Relaxed structures from a DFT study of N2O adsorbed on bare Cu2O(111)

They can include metastable forms and reference structures, such as a clean host or a free molecule. Learned potentials proposed many of the starting structures, and made any amorphous part.

A slab (Cu64N2O33), relaxed in r2SCAN+rVV10 with the first 48 atoms held:
99
Lattice="11.9648 0 0 -5.9824 10.3618 0 0 0 26" pbc="T T F"
O 3.5 1.739 5
O 9.482 1.739 5
O 0.509 6.92 5
O 6.491 6.92 5
Cu -1.04 2.603 5.627
Cu 4.942 2.603 5.627
Cu -4.031 7.784 5.627
Cu 1.951 7.784 5.627
Cu 3.378 0.077 5.687
Cu 9.361 0.077 5.687
Cu 2.124 2.662 5.716
Cu 8.107 2.662 5.716
Cu 0.387 5.258 5.687
Cu 6.369 5.258 5.687
Cu -0.867 7.843 5.716
Cu 5.116 7.843 5.716
O 0.505 3.472 6.111
O 6.487 3.472 6.111
O -2.486 8.653 6.111
O 3.496 8.653 6.111
Cu -2.011 4.684 6.224
Cu 3.971 4.684 6.224
Cu -5.002 9.865 6.224
Cu 0.98 9.865 6.224
O -0.15 0.395 7.472
O 5.833 0.395 7.472
O -3.141 5.576 7.472
O 2.841 5.576 7.472
Cu 0.05 3.676 7.914
Cu 6.032 3.676 7.914
Cu -2.941 8.857 7.914
Cu 3.041 8.857 7.914
Cu 1.334 1.229 8.211
Cu 4.325 1.218 8.158
Cu 7.316 1.229 8.211
Cu 10.307 1.218 8.158
Cu -1.658 6.41 8.211
Cu 1.334 6.399 8.158
Cu 4.325 6.41 8.211
Cu 7.316 6.399 8.158
Cu 2.772 3.872 8.253
Cu 8.754 3.872 8.253
Cu -0.219 9.053 8.253
Cu 5.763 9.053 8.253
O 2.842 2.11 8.836
O 8.824 2.11 8.836
O -0.149 7.291 8.836
O 5.833 7.291 8.836
O -0.244 3.73 9.746
O 5.735 3.821 9.737
O -3.25 9.016 9.736
O 2.726 8.971 9.733
Cu -1.726 4.692 10.296
Cu 1.275 4.663 10.277
Cu 1.242 9.934 10.292
Cu -0.254 2.012 10.445
Cu 5.742 2.103 10.436
Cu 4.252 4.675 10.449
Cu 7.229 4.728 10.366
Cu 2.752 7.249 10.422
Cu -3.203 7.296 10.432
Cu -1.76 9.912 10.375
Cu -4.744 9.842 10.464
Cu 4.235 9.773 10.452
Cu 8.71 1.833 10.667
Cu 2.755 1.99 10.664
Cu -0.273 6.979 10.664
Cu 5.804 7.2 10.663
O -3.206 5.554 11.033
O 5.721 0.377 11.078
O 2.733 5.523 11.08
O 11.683 0.299 11.171
Cu -0.023 9.32 12.317
Cu 8.913 4.235 12.374
O 8.544 1.379 12.479
O 2.711 1.883 12.511
O -0.408 6.445 12.463
O 5.826 7.134 12.501
Cu 2.089 4.658 12.639
Cu 5.857 5.303 12.744
Cu 2.797 0.067 12.813
Cu 7.168 2.573 12.799
Cu 4.239 2.891 12.763
Cu 4.131 7.786 12.806
Cu -4.548 8.019 12.771
Cu -1.727 7.674 12.857
Cu 2.443 9.933 12.866
Cu -0.439 4.686 13.021
Cu 1.124 7.341 12.971
Cu 5.934 10.257 12.967
Cu 10.054 2.255 13.052
Cu 1.087 2.511 13.068
O 5.796 3.606 13.336
O -3.039 8.748 13.447
O 2.552 8.261 13.547
O -0.474 3.044 13.792
N 5.862 10.013 14.776
N 5.988 9.774 15.872
O 6.112 9.523 17.011

A slab (Cu64N2O33), relaxed in r2SCAN+rVV10 with the first 48 atoms held:
99
Lattice="11.9648 0 0 -5.9824 10.3618 0 0 0 26" pbc="T T F"
O 3.5 1.739 5
O 9.482 1.739 5
O 0.509 6.92 5
O 6.491 6.92 5
Cu -1.04 2.603 5.627
Cu 4.942 2.603 5.627
Cu -4.031 7.784 5.627
Cu 1.951 7.784 5.627
Cu 3.378 0.077 5.687
Cu 9.361 0.077 5.687
Cu 2.124 2.662 5.716
Cu 8.107 2.662 5.716
Cu 0.387 5.258 5.687
Cu 6.369 5.258 5.687
Cu -0.867 7.843 5.716
Cu 5.116 7.843 5.716
O 0.505 3.472 6.111
O 6.487 3.472 6.111
O -2.486 8.653 6.111
O 3.496 8.653 6.111
Cu -2.011 4.684 6.224
Cu 3.971 4.684 6.224
Cu -5.002 9.865 6.224
Cu 0.98 9.865 6.224
O -0.15 0.395 7.472
O 5.833 0.395 7.472
O -3.141 5.576 7.472
O 2.841 5.576 7.472
Cu 0.05 3.676 7.914
Cu 6.032 3.676 7.914
Cu -2.941 8.857 7.914
Cu 3.041 8.857 7.914
Cu 1.334 1.229 8.211
Cu 4.325 1.218 8.158
Cu 7.316 1.229 8.211
Cu 10.307 1.218 8.158
Cu -1.658 6.41 8.211
Cu 1.334 6.399 8.158
Cu 4.325 6.41 8.211
Cu 7.316 6.399 8.158
Cu 2.772 3.872 8.253
Cu 8.754 3.872 8.253
Cu -0.219 9.053 8.253
Cu 5.763 9.053 8.253
O 2.842 2.11 8.836
O 8.824 2.11 8.836
O -0.149 7.291 8.836
O 5.833 7.291 8.836
O -0.243 3.821 9.739
O 5.743 3.796 9.736
O 2.733 8.903 9.743
O -3.233 9.005 9.739
Cu 7.249 4.741 10.284
Cu 1.243 9.858 10.292
Cu 4.237 9.854 10.276
Cu -0.252 2.101 10.434
Cu 5.761 2.075 10.43
Cu -1.714 4.739 10.378
Cu 2.769 7.185 10.447
Cu -3.21 7.287 10.435
Cu -4.714 9.912 10.389
Cu -1.734 9.857 10.434
Cu 1.267 4.634 10.455
Cu 4.25 4.609 10.463
Cu 8.806 1.785 10.665
Cu 2.764 2.019 10.662
Cu 5.831 7.032 10.671
Cu -0.19 7.139 10.665
O 11.691 0.361 11.037
O 5.762 0.349 11.082
O 8.746 5.558 11.071
O 2.773 5.472 11.176
Cu 8.548 4.129 12.306
Cu 5.514 9.409 12.376
O 8.858 1.226 12.46
O 2.687 1.965 12.498
O 5.939 6.594 12.489
O -0.24 6.975 12.509
Cu 0.33 9.726 12.606
Cu 2.673 0.136 12.747
Cu 4.373 2.637 12.808
Cu 1.075 2.808 12.776
Cu -0.326 5.163 12.833
Cu 7.321 7.786 12.802
Cu -1.729 8.034 12.772
Cu 10.193 2.433 12.879
Cu 6.062 4.786 12.867
Cu 7.358 2.176 12.96
Cu 2.544 5.055 12.971
Cu 4.399 7.423 13.047
Cu 2.899 9.822 13
Cu 1.379 7.62 13.065
O -3.259 8.802 13.342
O 5.95 3.117 13.549
O -0.447 3.485 13.477
O 2.937 8.179 13.773
N 2.606 4.818 14.782
N 2.467 4.641 15.888
O 2.328 4.455 17.038

A slab (Cu64N2O33), relaxed in r2SCAN+rVV10 with the first 48 atoms held:
99
Lattice="11.9648 0 0 -5.9824 10.3618 0 0 0 26" pbc="T T F"
O 3.5 1.739 5
O 9.482 1.739 5
O 0.509 6.92 5
O 6.491 6.92 5
Cu -1.04 2.603 5.627
Cu 4.942 2.603 5.627
Cu -4.031 7.784 5.627
Cu 1.951 7.784 5.627
Cu 3.378 0.077 5.687
Cu 9.361 0.077 5.687
Cu 2.124 2.662 5.716
Cu 8.107 2.662 5.716
Cu 0.387 5.258 5.687
Cu 6.369 5.258 5.687
Cu -0.867 7.843 5.716
Cu 5.116 7.843 5.716
O 0.505 3.472 6.111
O 6.487 3.472 6.111
O -2.486 8.653 6.111
O 3.496 8.653 6.111
Cu -2.011 4.684 6.224
Cu 3.971 4.684 6.224
Cu -5.002 9.865 6.224
Cu 0.98 9.865 6.224
O -0.15 0.395 7.472
O 5.833 0.395 7.472
O -3.141 5.576 7.472
O 2.841 5.576 7.472
Cu 0.05 3.676 7.914
Cu 6.032 3.676 7.914
Cu -2.941 8.857 7.914
Cu 3.041 8.857 7.914
Cu 1.334 1.229 8.211
Cu 4.325 1.218 8.158
Cu 7.316 1.229 8.211
Cu 10.307 1.218 8.158
Cu -1.658 6.41 8.211
Cu 1.334 6.399 8.158
Cu 4.325 6.41 8.211
Cu 7.316 6.399 8.158
Cu 2.772 3.872 8.253
Cu 8.754 3.872 8.253
Cu -0.219 9.053 8.253
Cu 5.763 9.053 8.253
O 2.842 2.11 8.836
O 8.824 2.11 8.836
O -0.149 7.291 8.836
O 5.833 7.291 8.836
O -0.244 3.797 9.736
O 5.741 3.815 9.739
O -3.25 8.899 9.742
O 2.752 9.004 9.74
Cu 1.264 4.738 10.286
Cu -4.737 9.86 10.289
Cu -1.746 9.852 10.273
Cu -0.221 2.076 10.43
Cu 5.73 2.094 10.433
Cu 4.268 4.734 10.374
Cu -3.216 7.183 10.45
Cu 2.773 7.284 10.434
Cu 1.269 9.906 10.393
Cu 4.251 9.859 10.431
Cu -1.736 4.609 10.466
Cu 7.25 4.628 10.458
Cu 2.815 1.778 10.663
Cu 8.749 2.015 10.661
Cu -0.152 7.034 10.671
Cu 5.79 7.124 10.665
O 5.709 0.354 11.039
O 11.746 0.35 11.083
O 2.764 5.555 11.067
O 8.751 5.471 11.184
Cu 2.579 4.125 12.303
Cu -0.484 9.403 12.378
O 2.855 1.209 12.456
O 8.675 1.955 12.497
O -0.046 6.602 12.489
O 5.733 6.933 12.507
Cu 6.285 9.675 12.581
Cu 8.666 0.126 12.746
Cu 10.357 2.636 12.81
Cu 7.055 2.78 12.778
Cu 5.642 5.123 12.835
Cu 1.34 7.788 12.8
Cu 4.254 8.005 12.774
Cu 4.197 2.405 12.881
Cu 0.079 4.794 12.865
Cu 1.369 2.18 12.954
Cu 8.54 5.018 12.973
Cu -1.594 7.415 13.046
Cu -3.103 9.803 12.993
Cu 7.349 7.587 13.063
O 2.733 8.793 13.342
O -0.033 3.126 13.547
O 5.529 3.445 13.482
O -3.062 8.161 13.769
N 8.607 4.763 14.781
N 8.499 4.496 15.873
O 8.392 4.216 17.007

A slab (Cu64N2O33), relaxed in r2SCAN+rVV10 with the first 48 atoms held:
99
Lattice="11.9648 0 0 -5.9824 10.3618 0 0 0 26" pbc="T T F"
O 3.5 1.739 5
O 9.482 1.739 5
O 0.509 6.92 5
O 6.491 6.92 5
Cu -1.04 2.603 5.627
Cu 4.942 2.603 5.627
Cu -4.031 7.784 5.627
Cu 1.951 7.784 5.627
Cu 3.378 0.077 5.687
Cu 9.361 0.077 5.687
Cu 2.124 2.662 5.716
Cu 8.107 2.662 5.716
Cu 0.387 5.258 5.687
Cu 6.369 5.258 5.687
Cu -0.867 7.843 5.716
Cu 5.116 7.843 5.716
O 0.505 3.472 6.111
O 6.487 3.472 6.111
O -2.486 8.653 6.111
O 3.496 8.653 6.111
Cu -2.011 4.684 6.224
Cu 3.971 4.684 6.224
Cu -5.002 9.865 6.224
Cu 0.98 9.865 6.224
O -0.15 0.395 7.472
O 5.833 0.395 7.472
O -3.141 5.576 7.472
O 2.841 5.576 7.472
Cu 0.05 3.676 7.914
Cu 6.032 3.676 7.914
Cu -2.941 8.857 7.914
Cu 3.041 8.857 7.914
Cu 1.334 1.229 8.211
Cu 4.325 1.218 8.158
Cu 7.316 1.229 8.211
Cu 10.307 1.218 8.158
Cu -1.658 6.41 8.211
Cu 1.334 6.399 8.158
Cu 4.325 6.41 8.211
Cu 7.316 6.399 8.158
Cu 2.772 3.872 8.253
Cu 8.754 3.872 8.253
Cu -0.219 9.053 8.253
Cu 5.763 9.053 8.253
O 2.842 2.11 8.836
O 8.824 2.11 8.836
O -0.149 7.291 8.836
O 5.833 7.291 8.836
O -0.241 3.816 9.739
O 5.738 3.797 9.736
O 2.732 8.899 9.742
O -3.231 9.004 9.74
Cu 7.246 4.738 10.286
Cu 1.245 9.86 10.289
Cu 4.237 9.852 10.273
Cu -0.252 2.095 10.433
Cu 5.761 2.076 10.43
Cu -1.714 4.734 10.374
Cu 2.767 7.182 10.45
Cu -3.209 7.285 10.434
Cu -4.714 9.907 10.392
Cu -1.732 9.858 10.431
Cu 1.268 4.629 10.458
Cu 4.246 4.609 10.467
Cu 8.798 1.779 10.664
Cu 2.766 2.016 10.661
Cu 5.83 7.034 10.671
Cu -0.192 7.126 10.665
O 11.691 0.355 11.039
O 5.764 0.349 11.082
O 8.746 5.555 11.067
O 2.769 5.471 11.184
Cu 8.559 4.126 12.303
Cu 5.5 9.404 12.377
O 8.84 1.21 12.456
O 2.691 1.956 12.497
O 5.937 6.601 12.49
O -0.249 6.938 12.507
Cu 0.305 9.681 12.585
Cu 2.682 0.127 12.746
Cu 4.374 2.636 12.811
Cu 1.072 2.782 12.778
Cu -0.34 5.127 12.834
Cu 7.322 7.788 12.8
Cu -1.729 8.008 12.773
Cu 10.181 2.408 12.881
Cu 6.061 4.793 12.865
Cu 7.352 2.179 12.954
Cu 2.548 5.023 12.974
Cu 4.389 7.416 13.046
Cu 2.881 9.805 12.994
Cu 1.367 7.591 13.063
O -3.251 8.794 13.342
O 5.949 3.124 13.546
O -0.453 3.45 13.482
O 2.922 8.163 13.769
N 2.602 4.772 14.783
N 2.464 4.518 15.875
O 2.327 4.251 17.009

A slab (Cu64N2O33), relaxed in r2SCAN+rVV10 with the first 48 atoms held:
99
Lattice="11.9648 0 0 -5.9824 10.3618 0 0 0 26" pbc="T T F"
O 3.5 1.739 5
O 9.482 1.739 5
O 0.509 6.92 5
O 6.491 6.92 5
Cu -1.04 2.603 5.627
Cu 4.942 2.603 5.627
Cu -4.031 7.784 5.627
Cu 1.951 7.784 5.627
Cu 3.378 0.077 5.687
Cu 9.361 0.077 5.687
Cu 2.124 2.662 5.716
Cu 8.107 2.662 5.716
Cu 0.387 5.258 5.687
Cu 6.369 5.258 5.687
Cu -0.867 7.843 5.716
Cu 5.116 7.843 5.716
O 0.505 3.472 6.111
O 6.487 3.472 6.111
O -2.486 8.653 6.111
O 3.496 8.653 6.111
Cu -2.011 4.684 6.224
Cu 3.971 4.684 6.224
Cu -5.002 9.865 6.224
Cu 0.98 9.865 6.224
O -0.15 0.395 7.472
O 5.833 0.395 7.472
O -3.141 5.576 7.472
O 2.841 5.576 7.472
Cu 0.05 3.676 7.914
Cu 6.032 3.676 7.914
Cu -2.941 8.857 7.914
Cu 3.041 8.857 7.914
Cu 1.334 1.229 8.211
Cu 4.325 1.218 8.158
Cu 7.316 1.229 8.211
Cu 10.307 1.218 8.158
Cu -1.658 6.41 8.211
Cu 1.334 6.399 8.158
Cu 4.325 6.41 8.211
Cu 7.316 6.399 8.158
Cu 2.772 3.872 8.253
Cu 8.754 3.872 8.253
Cu -0.219 9.053 8.253
Cu 5.763 9.053 8.253
O 2.842 2.11 8.836
O 8.824 2.11 8.836
O -0.149 7.291 8.836
O 5.833 7.291 8.836
O -0.3 3.916 9.728
O 2.751 8.912 9.747
O -3.301 9.115 9.723
O 5.798 3.698 9.753
Cu 1.304 4.666 10.3
Cu 7.245 4.73 10.299
Cu 4.224 9.918 10.279
Cu 5.812 1.974 10.428
Cu -0.313 2.212 10.449
Cu -1.777 4.819 10.384
Cu 2.828 7.176 10.392
Cu -3.305 7.406 10.432
Cu -1.74 9.87 10.393
Cu -4.782 10.01 10.385
Cu 4.313 4.537 10.452
Cu 1.267 9.743 10.472
Cu 8.782 1.853 10.659
Cu 2.621 2.158 10.659
Cu 5.748 7.02 10.664
Cu -0.385 7.324 10.662
O 8.684 5.674 11.047
O 5.776 0.264 11.136
O 11.652 0.477 11.056
O 2.839 5.447 11.054
O 8.824 1.525 12.49
O 2.414 2.244 12.495
Cu 8.403 4.506 12.507
O 5.729 6.676 12.499
O -0.638 7.402 12.501
Cu 5.347 9.624 12.47
Cu 1.736 5.574 12.583
Cu 4.908 0.289 12.825
Cu 4.162 2.723 12.841
Cu -2.191 8.345 12.823
Cu 2.384 0.427 12.851
Cu 7.27 2.425 12.91
Cu 10.098 2.797 12.891
Cu 0.888 3.215 12.873
Cu 5.882 4.872 12.878
Cu -0.639 5.608 12.946
Cu 4.176 7.58 12.944
Cu 1.093 7.917 12.888
Cu 7.026 7.936 12.871
Cu 2.872 10.078 12.865
O 5.766 3.186 13.535
O 2.694 8.412 13.548
O -3.702 9.096 13.47
O -0.63 3.92 13.562
O 5.271 0.15 14.933
N 6.309 0.545 15.375
N 7.294 0.921 15.758
